Relaxed point defects in La2Hf2O7 (Fd-3m)

Each is one defect in a periodic cell, named by the atoms that it adds and removes. Nearby atoms may have rearranged, and its site needn't be the most stable one. Unless it was free, the lattice is the bulk crystal's, which may come from another functional.

One interstitial H atom (HHf16La16O56, charge +1), loosely relaxed in r2SCAN:
89
Lattice="0 10.7741 0 -10.7741 0 0 0 0 10.7741" pbc="T T T"
La -5.404 5.385 0.013
Hf -0.009 5.397 0.001
Hf -8.096 8.094 0.005
La -0.019 10.762 0.003
H -5.456 2.132 0.569
O -1.346 4.04 0.859
O -6.767 9.503 0.869
O -5.992 1.544 1.147
O -9.417 1.338 1.35
O -1.843 1.343 1.349
O -4.062 3.527 1.345
O -9.421 4.532 1.328
O -4.045 6.727 1.349
O -0.865 6.729 1.349
O -4.055 9.9 1.333
O -7.239 6.761 1.363
O -9.448 8.925 1.362
O -6.717 4.068 1.897
O -1.361 9.425 1.856
Hf -2.709 0.003 2.69
La -0.019 2.691 2.7
Hf -8.087 5.394 2.702
La -2.673 5.406 2.703
La -5.388 8.085 2.703
Hf -0.027 8.065 2.7
Hf -5.356 2.786 2.823
La -8.233 10.69 2.778
O -4.057 1.358 3.564
O -9.447 6.733 3.556
O -1.362 0.844 4.043
O -6.768 1.825 3.967
O -8.954 4.036 4.036
O -1.37 7.22 4.036
O -9.936 9.43 4.038
O -6.751 9.421 4.05
O -3.559 9.432 4.035
O -1.353 4.036 4.05
O -4.481 4.072 4.075
O -6.751 6.233 4.065
O -9.449 1.331 4.536
O -4.066 6.747 4.537
Hf -8.096 2.687 5.373
La -2.681 2.695 5.419
Hf -5.395 5.405 5.414
La -0.001 5.382 5.388
La -8.074 8.063 5.404
Hf -2.713 8.075 5.39
La -5.385 10.762 5.385
Hf -0.027 10.767 5.402
O -6.734 4.022 6.214
O -1.371 9.43 6.249
O -7.239 1.327 6.703
O -4.048 1.34 6.737
O -0.865 1.344 6.738
O -9.428 3.529 6.729
O -4.053 4.532 6.746
O -9.431 6.722 6.743
O -1.857 6.733 6.734
O -4.067 8.921 6.717
O -9.446 9.909 6.734
O -6.263 6.711 6.756
O -1.352 4.036 7.231
O -6.75 9.402 7.24
La -5.401 2.68 8.078
Hf -0.01 2.692 8.07
La -8.08 5.389 8.078
Hf -2.706 5.382 8.084
Hf -5.395 8.052 8.063
La -0.001 8.081 8.084
Hf -8.086 10.765 8.074
La -2.676 10.766 8.058
O -9.42 1.366 8.931
O -4.053 6.719 8.932
O -6.717 0.805 9.399
O -1.345 1.835 9.428
O -9.93 4.042 9.425
O -6.748 4.023 9.444
O -3.541 4.032 9.434
O -1.352 6.24 9.431
O -6.734 7.257 9.445
O -8.953 9.433 9.433
O -4.48 9.391 9.393
O -1.353 9.422 9.429
O -4.058 1.346 9.93
O -9.427 6.738 9.93
La -8.212 2.747 10.721
Hf -5.356 10.646 10.679
Hf -2.683 2.693 10.773
La -2.675 8.05 10.768

One interstitial H atom (HHf16La16O56, charge -1), relaxed in r2SCAN:
89
Lattice="0 10.7741 0 -10.7741 0 0 0 0 10.7741" pbc="T T T"
La -10.77 0.001 0.001
Hf -5.391 0.015 0.011
Hf -2.708 2.696 0.011
Hf -10.76 5.384 0.011
Hf -8.078 8.065 0.01
La -2.696 8.078 0
O -1.347 4.04 0.856
O -6.733 9.426 0.856
O -9.429 1.345 1.338
O -1.849 1.341 1.337
O -4.039 6.735 1.338
O -0.848 6.739 1.337
O -9.433 8.926 1.336
O -4.035 9.924 1.336
O -6.229 1.365 1.361
O -4.06 3.536 1.361
O -9.409 4.542 1.361
O -7.242 6.714 1.361
O -6.734 4.039 1.664
O -1.347 9.427 1.857
Hf -2.709 0.015 2.692
La -0.002 2.698 2.695
La -2.692 5.382 2.693
Hf -10.759 8.066 2.692
La -5.392 8.082 2.693
La -8.078 10.771 2.695
Hf -5.459 2.766 2.76
Hf -8.01 5.316 2.76
O -4.06 1.365 3.525
O -9.409 6.713 3.524
O -1.348 0.855 4.037
O -6.734 1.672 4.036
O -9.103 4.041 4.036
H -6.73 4.044 4.036
O -4.362 4.038 4.037
O -1.347 4.04 4.039
O -6.735 6.411 4.036
O -1.346 7.227 4.037
O -9.917 9.427 4.036
O -6.733 9.427 4.038
O -3.549 9.427 4.037
O -9.409 1.364 4.537
O -4.059 6.714 4.538
Hf -8.011 2.762 5.313
Hf -5.458 5.317 5.311
Hf -10.76 0.013 5.38
La -2.691 2.698 5.38
La -0.003 5.383 5.378
La -8.074 8.083 5.38
Hf -2.708 8.066 5.38
La -5.39 10.772 5.377
O -1.347 9.427 6.224
O -6.734 4.039 6.404
O -4.039 1.344 6.73
O -0.848 1.341 6.735
O -7.241 1.365 6.71
O -9.409 3.533 6.71
O -4.059 4.544 6.71
O -9.43 6.735 6.729
O -6.23 6.715 6.71
O -1.849 6.739 6.735
O -4.035 8.925 6.734
O -9.432 9.925 6.735
O -1.347 4.041 7.223
O -6.733 9.427 7.223
Hf -8.078 0.014 8.062
La -2.697 0.002 8.074
Hf -10.76 2.696 8.061
La -5.391 2.698 8.078
La -8.075 5.381 8.077
Hf -2.707 5.384 8.062
La -10.771 8.078 8.075
Hf -5.389 8.067 8.063
O -9.433 1.341 8.919
O -4.035 6.739 8.919
O -6.734 0.855 9.423
O -1.347 1.86 9.424
O -9.917 4.04 9.423
O -6.733 4.04 9.421
O -3.549 4.041 9.424
O -1.346 6.225 9.424
O -6.734 7.227 9.423
O -8.916 9.427 9.423
O -4.547 9.427 9.423
O -1.346 9.428 9.427
O -4.035 1.341 9.921
O -9.433 6.739 9.92
La -8.077 2.7 10.767
La -5.39 5.381 10.766

One interstitial H atom (HHf16La16O56, atomic moments summing to 0.7 μB), loosely relaxed in r2SCAN:
89
Lattice="0 10.7741 0 -10.7741 0 0 0 0 10.7741" pbc="T T T"
La -2.699 8.076 0.001
O -1.347 4.04 0.854
O -6.733 9.427 0.853
O -9.427 1.349 1.344
O -6.23 1.349 1.344
O -1.842 1.344 1.341
O -4.043 3.536 1.344
O -9.424 4.543 1.344
O -7.239 6.731 1.345
O -4.047 6.728 1.346
O -0.855 6.736 1.341
O -9.43 8.932 1.34
O -4.038 9.919 1.34
O -6.733 4.041 1.775
O -1.346 9.427 1.84
Hf -2.694 0.001 2.689
Hf -5.39 2.696 2.691
La -0.004 2.697 2.69
Hf -8.078 5.384 2.691
La -2.684 5.38 2.695
La -5.393 8.091 2.695
Hf 0.001 8.08 2.69
La -8.08 10.771 2.688
O -4.043 1.35 3.526
O -9.424 6.731 3.526
O -1.347 0.856 4.036
O -6.734 1.782 4.036
O -8.992 4.041 4.036
H -6.732 4.042 4.035
O -4.473 4.041 4.035
O -1.342 4.04 4.044
O -6.733 6.301 4.036
O -1.346 7.227 4.037
O -9.918 9.428 4.035
O -6.741 9.427 4.043
O -3.546 9.427 4.036
O -9.425 1.349 4.536
O -4.042 6.731 4.536
Hf 0 0 5.383
Hf -8.078 2.696 5.38
La -2.691 2.695 5.383
Hf -5.39 5.384 5.38
La 0 5.389 5.385
La -8.084 8.08 5.39
Hf -2.694 8.08 5.382
La -5.387 10.768 5.378
O -1.347 9.427 6.237
O -6.734 4.04 6.297
O -7.239 1.349 6.726
O -4.043 1.345 6.725
O -0.854 1.346 6.73
O -9.425 3.533 6.727
O -4.042 4.543 6.726
O -9.428 6.73 6.727
O -6.23 6.731 6.727
O -1.844 6.734 6.731
O -4.039 8.931 6.731
O -9.428 9.921 6.73
O -1.346 4.041 7.225
O -6.733 9.428 7.224
Hf -8.08 0 8.076
La -2.694 0.002 8.074
La -5.386 2.693 8.079
Hf 0 2.693 8.076
La -8.084 5.39 8.078
Hf -2.694 5.386 8.076
La -10.768 8.076 8.068
Hf -5.387 8.08 8.076
O -9.428 1.346 8.924
O -4.039 6.735 8.925
O -6.733 0.856 9.423
O -1.347 1.844 9.423
O -9.918 4.04 9.423
O -6.739 4.038 9.419
O -3.547 4.041 9.424
O -1.347 6.241 9.423
O -6.734 7.227 9.424
O -8.931 9.427 9.423
O -4.533 9.427 9.423
O -1.344 9.424 9.426
O -4.038 1.344 9.915
O -9.43 6.735 9.916
La -10.769 0.005 10.772
Hf -5.388 0 10.771
La -8.081 2.692 10.768
Hf -2.694 2.694 10.77
La -5.393 5.381 10.76
Hf -0.001 5.386 10.771
Hf -8.08 8.08 10.77

N in place of one O atom (Hf16La16NO55, charge +1), loosely relaxed in r2SCAN:
88
Lattice="0 10.7741 0 -10.7741 0 0 0 0 10.7741" pbc="T T T"
La -8.016 2.696 0.028
Hf -0.035 5.387 0.017
Hf -8.087 8.13 0.022
La -2.694 8.079 0.011
O -1.502 4.067 0.864
O -6.768 9.6 0.87
N -5.552 1.793 1.027
O -4.505 2.883 1.005
O -1.864 1.353 1.344
O -4.027 9.86 1.339
O -9.375 1.355 1.36
O -9.475 4.539 1.378
O -4.049 6.681 1.357
O -0.852 6.745 1.375
O -7.232 6.793 1.376
O -9.442 8.935 1.374
O -6.747 4.082 1.939
O -1.355 9.446 1.894
Hf -2.723 0.016 2.701
La -0.023 2.717 2.665
Hf -8.103 5.414 2.719
La -5.393 8.114 2.678
Hf -0.013 8.091 2.711
La -2.616 5.557 2.816
La -8.264 10.677 2.82
Hf -5.459 2.714 2.886
O -9.445 6.753 3.593
O -4.058 1.375 3.655
O -4.422 4.135 3.936
O -1.367 0.852 4.044
O -6.834 1.738 3.956
O -3.561 9.446 4.05
O -8.947 4.052 4.061
O -1.319 4.057 4.055
O -6.747 6.251 4.07
O -1.364 7.239 4.055
O -9.934 9.441 4.055
O -6.752 9.402 4.061
O -9.475 1.358 4.542
O -4.049 6.777 4.538
Hf -0.027 0.014 5.414
Hf -8.109 2.688 5.393
La -2.673 2.682 5.388
La -10.748 5.372 5.424
Hf -5.373 5.401 5.387
La -8.05 8.04 5.434
Hf -2.709 8.104 5.412
La -5.382 10.748 5.404
O -6.684 3.988 6.124
O -1.357 9.433 6.247
O -7.239 1.327 6.711
O -4.041 1.347 6.709
O -0.844 1.368 6.743
O -4.021 4.528 6.719
O -1.865 6.744 6.744
O -4.06 8.934 6.736
O -9.44 9.925 6.741
O -9.393 3.553 6.758
O -9.422 6.722 6.776
O -6.226 6.699 6.759
O -1.318 4.052 7.268
O -6.744 9.396 7.26
La -2.681 10.751 8.049
Hf -8.084 -0.001 8.078
Hf -10.742 2.701 8.093
La -5.353 2.67 8.089
La -8.109 5.382 8.129
Hf -2.691 5.384 8.087
Hf -5.382 8.067 8.091
La -0.002 8.083 8.097
O -9.399 1.363 8.94
O -4.062 6.706 8.946
O -6.728 0.82 9.422
O -1.286 1.82 9.446
O -6.731 4.049 9.416
O -1.348 6.252 9.435
O -8.954 9.436 9.439
O -4.473 9.386 9.424
O -3.539 4.042 9.454
O -9.926 4.054 9.451
O -6.726 7.251 9.472
O -1.331 9.427 9.455
O -3.93 1.262 9.679
O -9.428 6.742 9.984
Hf -2.669 2.61 10.679
La -5.43 5.451 10.742
Hf -5.309 10.772 10.703
La -10.748 0.011 10.767

N in place of one O atom (Hf16La16NO55, charge +3), loosely relaxed in r2SCAN:
88
Lattice="0 10.7741 0 -10.7741 0 0 0 0 10.7741" pbc="T T T"
O -1.318 4.023 0.831
O -6.763 9.51 0.86
O -9.537 1.29 1.284
O -4.011 3.617 1.308
O -9.398 4.529 1.318
O -7.214 6.654 1.327
O -0.851 6.723 1.339
O -4.045 6.752 1.327
O -9.434 8.889 1.346
O -1.902 1.355 1.356
O -4.103 10.015 1.364
O -1.365 9.4 1.814
O -6.83 3.73 2.069
N -6.971 2.274 2.269
La -0.037 2.677 2.677
Hf -8.156 5.419 2.739
La -2.625 5.48 2.709
La -5.409 8.082 2.685
Hf -0.025 8.071 2.679
La -8.291 10.663 2.704
Hf -2.658 10.737 2.689
Hf -4.98 2.791 2.794
O -9.434 6.74 3.537
O -4.011 1.31 3.628
O -6.832 2.067 3.726
O -1.32 0.833 4.025
O -1.359 4.038 4.038
O -6.73 6.196 4.019
O -1.349 7.216 4.025
O -9.94 9.417 4.021
O -3.537 9.408 4.031
O -6.763 9.458 4.033
O -9 4.063 4.062
O -4.395 4.096 4.093
O -9.398 1.319 4.53
O -4.054 6.752 4.539
Hf -8.157 2.74 5.418
Hf -5.39 5.41 5.407
La -0.01 5.385 5.385
La -8.085 8.089 5.401
Hf -2.681 8.063 5.379
La -5.313 10.638 5.442
Hf -10.77 10.766 5.386
La -2.621 2.708 5.479
O -6.729 4.021 6.193
O -1.347 9.431 6.242
O -7.211 1.327 6.653
O -0.852 1.339 6.724
O -9.434 3.541 6.739
O -4.054 4.54 6.75
O -9.406 6.714 6.717
O -6.258 6.728 6.726
O -1.832 6.723 6.723
O -4.047 8.921 6.71
O -9.402 9.909 6.721
O -4.046 1.333 6.751
O -1.348 4.027 7.218
O -6.701 9.427 7.256
Hf -5.391 8.031 8.034
La -2.632 10.756 8.02
La -5.41 2.692 8.082
Hf -0.024 2.679 8.069
La -8.079 5.395 8.094
Hf -2.682 5.379 8.061
La -10.748 8.064 8.061
Hf -8.071 10.77 8.068
O -9.432 1.348 8.89
O -4.048 6.707 8.922
O -1.359 1.81 9.402
O -9.94 4.022 9.415
O -3.535 4.03 9.408
O -1.348 6.24 9.431
O -6.702 7.25 9.427
O -8.91 9.418 9.417
O -4.48 9.382 9.387
O -1.36 9.387 9.385
O -6.763 0.861 9.514
O -6.759 4.032 9.46
O -9.404 6.722 9.903
O -4.094 1.356 10
La -5.318 5.436 10.639
Hf -5.306 10.619 10.618
La -8.283 2.71 10.657
Hf -2.656 2.686 10.736
La -0.025 10.725 10.729
Hf -10.769 5.386 10.766
La -2.625 8.014 10.75
Hf -8.072 8.067 10.768

N in place of one O atom (Hf16La16NO55, atomic moments summing to 0.7 μB), loosely relaxed in r2SCAN:
88
Lattice="0 10.7741 0 -10.7741 0 0 0 0 10.7741" pbc="T T T"
La -5.384 5.381 0.004
O -1.34 4.04 0.85
O -6.706 9.406 0.845
O -9.448 1.344 1.345
N -6.254 1.346 1.347
O -1.847 1.349 1.343
O -9.419 4.534 1.34
O -7.234 6.735 1.343
O -4.036 6.74 1.34
O -0.844 6.734 1.344
O -9.416 8.937 1.347
O -4.03 9.911 1.334
O -4.03 3.56 1.351
O -6.71 4.06 1.845
O -1.342 9.431 1.844
Hf -2.694 0.006 2.689
Hf -5.365 2.743 2.734
La -0.006 2.687 2.69
Hf -8.076 5.393 2.693
La -2.692 5.392 2.695
Hf -10.772 8.084 2.688
La -5.389 8.089 2.687
La -8.124 10.751 2.699
O -4.03 1.359 3.549
O -9.425 6.734 3.538
O -1.338 0.855 4.034
O -8.927 4.042 4.037
O -1.337 4.047 4.04
O -6.729 6.239 4.04
O -1.342 7.229 4.034
O -9.926 9.429 4.037
O -6.738 9.432 4.038
O -3.54 9.435 4.035
O -6.704 1.853 4.059
O -4.478 4.075 4.065
O -9.42 1.346 4.526
O -4.04 6.75 4.531
Hf -10.771 0.003 5.385
La -5.387 0.02 5.365
Hf -8.075 2.698 5.385
La -2.687 2.711 5.395
La -10.766 5.389 5.385
Hf -5.378 5.397 5.393
La -8.077 8.083 5.385
Hf -2.689 8.085 5.38
O -6.729 4.047 6.235
O -1.341 9.43 6.239
O -7.231 1.35 6.732
O -4.038 1.349 6.725
O -0.845 1.349 6.73
O -9.42 3.544 6.732
O -4.036 4.54 6.74
O -9.423 6.737 6.728
O -6.244 6.737 6.729
O -1.839 6.735 6.729
O -4.038 8.93 6.719
O -9.418 9.924 6.729
O -1.342 4.039 7.229
O -6.727 9.426 7.234
Hf -8.074 0.001 8.076
Hf -10.77 2.693 8.078
La -5.385 2.684 8.086
La -8.08 5.386 8.075
Hf -2.688 5.385 8.08
La -10.772 8.079 8.079
Hf -5.377 8.073 8.067
La -2.691 10.766 8.063
O -9.421 1.348 8.929
O -4.041 6.72 8.925
O -6.705 0.856 9.407
O -1.337 1.847 9.43
O -9.921 4.041 9.425
O -6.738 4.038 9.431
O -3.542 4.038 9.427
O -1.343 6.242 9.427
O -6.726 7.233 9.421
O -8.926 9.431 9.425
O -4.477 9.398 9.396
O -1.339 9.431 9.421
O -4.027 1.337 9.901
O -9.421 6.735 9.913
Hf -5.366 10.731 10.728
La -0.003 0.011 10.766
La -8.131 2.717 10.772
Hf -2.694 2.694 10.772
Hf -10.772 5.388 10.771
Hf -8.075 8.078 10.767
La -2.678 8.077 10.766

N in place of one O atom (Hf16La16NO55, charge +2, atomic moments summing to 0.7 μB), loosely relaxed in r2SCAN:
88
Lattice="0 10.7741 0 -10.7741 0 0 0 0 10.7741" pbc="T T T"
Hf -0.045 5.401 0.017
Hf -8.095 8.121 0.017
La -2.671 8.068 0.012
La -10.756 10.751 0.013
O -1.487 4.06 0.854
O -6.753 9.56 0.853
N -5.375 1.734 1.127
O -4.443 2.733 1.089
O -1.846 1.349 1.336
O -4.039 9.904 1.333
O -9.382 1.355 1.357
O -9.464 4.536 1.356
O -4.049 6.682 1.353
O -0.851 6.748 1.374
O -7.233 6.763 1.351
O -9.435 8.938 1.376
O -6.729 4.026 1.919
O -1.357 9.441 1.893
Hf -2.719 0.022 2.706
La -0.03 2.7 2.688
Hf -8.096 5.4 2.714
La -5.393 8.11 2.685
Hf -0.006 8.091 2.713
La -2.605 5.564 2.815
La -8.253 10.689 2.813
Hf -5.485 2.775 2.987
O -4.077 1.384 3.641
O -9.433 6.744 3.569
O -1.366 0.857 4.044
O -6.827 1.74 4.005
O -4.41 4.145 3.978
O -6.734 6.242 4.048
O -3.552 9.446 4.043
O -8.941 4.044 4.052
O -1.326 4.059 4.055
O -1.347 7.236 4.06
O -9.92 9.434 4.058
O -6.75 9.411 4.053
O -9.468 1.355 4.538
O -4.042 6.779 4.536
Hf -0.018 0.01 5.409
Hf -8.121 2.692 5.414
La -2.669 2.692 5.402
La -10.756 5.38 5.409
Hf -5.374 5.423 5.403
La -8.064 8.057 5.407
Hf -2.7 8.102 5.409
La -5.383 10.744 5.41
O -6.691 4.002 6.099
O -1.343 9.426 6.245
O -4.043 1.349 6.714
O -0.846 1.369 6.729
O -4.043 4.537 6.744
O -6.252 6.716 6.748
O -4.06 8.932 6.723
O -7.243 1.355 6.752
O -9.406 3.575 6.757
O -9.429 6.739 6.752
O -1.876 6.739 6.753
O -9.431 9.95 6.752
O -1.34 4.043 7.275
O -6.734 9.423 7.279
La -2.665 10.746 8.035
Hf -8.083 0.01 8.096
Hf -10.755 2.701 8.061
La -5.364 2.674 8.102
La -8.1 5.41 8.1
Hf -2.704 5.384 8.097
Hf -5.386 8.064 8.06
La -0.007 8.088 8.092
O -9.4 1.385 8.941
O -4.082 6.7 8.939
O -1.278 1.796 9.422
O -9.943 4.047 9.449
O -6.752 4.057 9.415
O -1.365 6.26 9.448
O -8.957 9.445 9.45
O -4.458 9.363 9.403
O -6.733 0.867 9.496
O -3.56 4.038 9.495
O -6.734 7.259 9.45
O -1.336 9.422 9.452
O -3.933 1.25 9.69
O -9.433 6.74 9.958
Hf -2.615 2.597 10.648
Hf -5.3 10.689 10.643
La -8.21 2.775 10.706
La -5.464 5.511 10.7

N in place of one O atom (Hf32La32NO111, charge -1), relaxed in r2SCAN:
176
Lattice="-10.7741 0 10.7741 0 10.7741 10.7741 -10.7741 10.7741 0" pbc="T T T"
O -1.835 1.347 1.348
O -4.028 3.546 1.347
O -7.223 6.716 1.339
O -9.412 8.924 1.342
Hf -5.374 2.693 2.693
Hf -8.07 5.382 2.693
Hf -10.759 8.082 2.694
Hf -13.453 10.775 2.693
O -4.028 1.346 3.546
O -9.414 6.73 3.543
O -4.524 4.039 4.04
O -1.336 4.042 4.042
O -6.723 6.234 4.037
O -6.711 9.42 4.048
O -12.109 11.627 4.041
O -9.938 9.405 4.063
O -4.027 6.732 4.538
O -9.413 12.127 4.544
Hf -8.07 2.693 5.383
La -10.769 5.387 5.388
Hf -5.378 5.387 5.388
Hf -13.452 8.083 5.385
La -8.083 8.091 5.377
La -16.151 10.773 5.39
Hf -10.759 10.774 5.386
La -13.453 13.465 5.392
O -6.723 4.037 6.236
O -12.109 9.427 6.244
O -7.223 1.339 6.716
O -9.414 3.543 6.73
O -4.027 4.538 6.732
O -12.607 6.734 6.735
O -9.419 6.734 6.734
O -6.225 6.734 6.734
O -1.828 6.734 6.734
O -14.807 8.934 6.723
O -4.027 8.931 6.737
O -9.415 9.925 6.738
O -14.804 12.119 6.729
O -11.612 12.128 6.732
O -9.417 14.332 6.74
O -7.223 12.13 6.753
O -6.723 9.431 7.233
O -12.11 14.816 7.231
Hf -10.759 2.693 8.082
Hf -13.452 5.385 8.083
La -8.084 5.377 8.091
Hf -16.14 8.087 8.088
La -10.77 8.081 8.081
Hf -5.378 8.08 8.081
Hf -18.843 10.771 8.071
La -13.478 10.767 8.097
Hf -8.07 10.775 8.086
La -16.151 13.459 8.081
Hf -10.765 13.467 8.083
Hf -13.459 16.161 8.081
O -9.413 1.341 8.924
O -14.806 6.723 8.934
O -4.027 6.736 8.931
O -9.416 12.123 8.936
O -6.711 4.048 9.42
O -9.939 4.063 9.405
O -12.109 6.243 9.427
O -6.723 7.232 9.431
O -15.258 9.413 9.414
O -12.107 9.428 9.429
O -8.926 9.43 9.43
O -4.524 9.428 9.429
O -1.337 9.426 9.426
O -17.466 11.608 9.373
O -6.723 11.626 9.433
O -12.103 12.618 9.434
O -14.309 14.815 9.426
O -9.908 14.81 9.432
O -6.722 14.811 9.43
O -12.11 17.011 9.427
O -9.415 6.738 9.925
O -14.788 12.118 9.904
O -4.028 12.122 9.922
O -9.418 17.502 9.911
Hf -13.453 2.693 10.775
La -16.151 5.39 10.773
Hf -10.76 5.386 10.775
Hf -18.843 8.071 10.772
La -13.478 8.096 10.768
Hf -8.07 8.085 10.775
La -21.528 10.777 10.777
Hf -16.18 10.815 10.815
La -10.772 10.775 10.775
Hf -5.374 10.775 10.775
La -18.77 13.429 10.816
Hf -13.464 13.467 10.775
La -8.076 13.469 10.773
La -16.151 16.16 10.783
Hf -10.765 16.159 10.775
La -13.453 18.85 10.777
O -12.109 4.041 11.628
O -17.466 9.372 11.608
O -6.723 9.433 11.627
O -12.103 14.808 11.624
O -9.413 4.545 12.127
O -14.804 6.729 12.12
O -11.612 6.732 12.128
O -7.223 6.753 12.13
O -9.416 8.936 12.123
O -14.788 9.905 12.118
O -4.028 9.923 12.122
O -20.216 12.121 12.121
N -17.091 12.121 12.121
O -12.608 12.121 12.121
O -9.419 12.121 12.121
O -6.225 12.121 12.121
O -14.788 14.338 12.124
O -9.416 15.307 12.12
O -14.804 17.512 12.123
O -11.612 17.51 12.114
O -12.103 9.433 12.619
O -6.723 14.809 12.616
O -17.466 14.869 12.634
O -12.109 20.201 12.615
La -18.771 10.814 13.429
Hf -16.18 13.427 13.427
La -13.453 5.392 13.466
La -16.151 8.082 13.46
Hf -10.765 8.083 13.467
Hf -13.464 10.775 13.467
La -8.076 10.773 13.47
La -21.527 13.466 13.466
La -10.772 13.467 13.467
La -13.478 16.145 13.475
Hf -18.843 16.171 13.471
La -16.15 18.852 13.469
O -9.417 6.74 14.331
O -14.788 12.124 14.337
O -12.11 7.23 14.816
O -14.309 9.426 14.816
O -9.908 9.431 14.811
O -6.722 9.43 14.812
O -12.103 11.623 14.809
O -6.723 12.615 14.809
O -19.69 14.818 14.818
O -15.258 14.828 14.829
O -12.106 14.814 14.814
O -8.926 14.811 14.812
O -17.495 17.022 14.821
O -12.11 17.998 14.815
O -14.305 20.203 14.812
O -17.466 12.634 14.87
O -9.416 12.12 15.306
O -14.807 17.519 15.309
La -13.478 13.474 16.144
Hf -13.459 8.08 16.162
La -16.151 10.783 16.16
Hf -10.765 10.775 16.159
Hf -18.843 13.47 16.171
La -21.536 16.163 16.163
Hf -16.14 16.154 16.155
La -18.832 18.85 16.166
O -12.11 9.426 17.011
O -17.495 14.82 17.023
O -9.418 9.911 17.503
O -14.804 12.122 17.512
O -11.613 12.114 17.51
O -14.807 15.309 17.519
O -20.189 17.508 17.508
O -16.998 17.508 17.508
O -12.11 14.815 17.998
O -17.496 20.195 17.994
La -13.453 10.777 18.85
La -16.15 13.468 18.852
La -18.832 16.166 18.85
La -21.538 18.853 18.853
O -12.109 12.614 20.201
O -14.305 14.812 20.204
O -17.496 17.993 20.196
O -19.69 20.198 20.198
